Relaxed structures from a DFT study of Ni substituting for Si at the (110) twin boundary in MnP-type NiSi

They can include metastable forms and reference structures, such as a clean host or a free molecule. Learned potentials proposed many of the starting structures, and made any amorphous part.

A bicrystal and its third vector (Ni73Si71), relaxed in r2SCAN:
144
Lattice="5.5689 6.1081 0.0085 -5.5689 6.1081 0.0026 0.0133 0.0229 24.9831" pbc="T T T"
Ni -0.309 11.626 0.011
Si -0.962 3.296 0.4
Si -0.959 9.406 0.415
Si -1.757 6.997 0.973
Si 3.81 6.996 0.972
Ni 0.388 1.606 1.335
Ni -2.456 4.819 1.293
Ni 3.113 4.818 1.304
Ni 0.389 7.713 1.336
Si -4.616 5.455 1.921
Si 0.955 5.455 1.929
Si 1.89 3.069 2.241
Si 1.89 9.178 2.238
Ni -0.346 3.75 2.72
Ni -0.346 9.857 2.734
Ni -3.112 6.889 2.861
Ni 2.46 6.889 2.86
Si -0.903 1.524 3.264
Si -0.906 7.631 3.273
Si -1.853 5.155 3.624
Si 3.72 5.155 3.633
Ni -2.437 2.932 4.185
Ni -5.223 5.912 4.15
Ni 0.348 5.913 4.157
Ni -2.439 9.038 4.2
Si 0.943 3.653 4.647
Si 0.944 9.762 4.648
Si -3.716 7.332 5.089
Si 1.862 7.332 5.085
Ni -0.339 1.95 5.525
Ni -0.34 8.06 5.525
Ni -3.121 5.072 5.57
Ni 2.451 5.075 5.574
Si -0.926 5.792 6.055
Si 4.647 5.789 6.072
Si -1.85 3.357 6.449
Si -1.852 9.466 6.467
Ni 0.342 4.075 6.939
Ni 0.34 10.177 6.948
Ni -2.448 7.195 6.987
Ni 3.132 7.195 6.998
Si 0.936 7.922 7.431
Si 0.92 1.829 7.467
Si -3.736 5.5 7.862
Si 1.847 5.49 7.871
Ni -0.339 6.216 8.319
Ni 5.222 6.234 8.341
Ni 2.444 3.234 8.366
Ni 2.447 9.35 8.353
Si -0.911 3.98 8.889
Si -0.932 10.125 8.913
Si -1.867 7.625 9.228
Si 3.681 7.634 9.281
Ni 0.321 8.378 9.631
Ni 0.331 2.249 9.726
Ni -2.429 5.395 9.755
Ni 3.118 5.425 9.757
Si -4.701 6.066 10.298
Si 0.911 6.065 10.281
Si 1.9 3.717 10.6
Si 1.833 9.821 10.569
Ni -3.13 7.518 11.147
Ni -0.303 4.259 11.199
Ni 2.3 7.631 11.151
Ni -0.289 10.404 11.238
Si -1.015 8.251 11.53
Si -1.112 2.003 11.614
Si -1.777 5.827 12.046
Ni 3.747 5.946 12.31
Ni 0.465 0.661 12.51
Ni -2.448 3.649 12.483
Ni 3.118 3.552 12.513
Ni 0.326 6.708 12.494
Si 0.979 2.846 12.861
Si 0.96 8.945 12.89
Si 1.841 5.268 13.321
Si -3.759 5.246 13.443
Ni -0.345 4.533 13.791
Ni -3.057 7.432 13.814
Ni -0.324 10.614 13.846
Ni 2.432 7.506 13.86
Si 4.623 6.789 14.292
Si -0.903 6.79 14.41
Si -1.852 3.094 14.723
Si -1.843 9.168 14.732
Ni 0.357 2.38 15.17
Ni 0.374 8.501 15.235
Ni -2.413 5.372 15.334
Ni 3.14 5.353 15.255
Si 0.942 4.625 15.704
Si 0.95 10.731 15.749
Si -3.696 7.103 16.101
Si 1.892 7.079 16.11
Ni -0.307 6.342 16.637
Ni 5.244 6.342 16.579
Ni 2.462 3.223 16.653
Ni 2.473 9.324 16.68
Si -0.899 2.479 17.103
Si -0.921 8.593 17.135
Si -1.816 4.921 17.544
Si 3.738 4.933 17.516
Ni 0.373 4.189 17.988
Ni 3.157 7.178 18.049
Ni 0.368 10.293 17.997
Ni -2.427 7.173 18.05
Si -4.63 6.454 18.514
Si 0.962 6.458 18.53
Si 1.88 2.784 18.916
Si 1.883 8.891 18.929
Ni -0.31 2.07 19.408
Ni -3.101 5.053 19.446
Ni -0.31 8.171 19.419
Ni 2.475 5.052 19.451
Si -0.9 4.325 19.892
Si -0.905 10.433 19.897
Si -1.818 6.75 20.344
Si 3.752 6.755 20.34
Ni -2.412 2.907 20.823
Ni -5.2 6.032 20.777
Ni 0.372 6.032 20.792
Ni -2.413 9.01 20.824
Si 0.961 2.147 21.355
Si 0.961 8.256 21.359
Si -3.666 4.626 21.704
Si 1.91 4.624 21.712
Ni -0.3 3.881 22.117
Ni -0.303 9.99 22.126
Ni 2.464 6.85 22.259
Ni -3.106 6.85 22.259
Si 4.702 6.168 22.745
Si -0.869 6.169 22.75
Si -1.803 2.447 23.05
Si -1.806 8.557 23.057
Ni -2.371 4.704 23.64
Ni 0.355 1.809 23.682
Ni 3.2 4.705 23.651
Ni 0.352 7.918 23.685
Si 1.053 3.987 24.012
Si 1.051 10.097 24.012
Si -3.719 6.396 24.579
Si 1.85 6.397 24.576
Ni -0.296 5.538 24.982
Ni -3.066 8.617 24.98
Ni 2.5 8.617 24.978
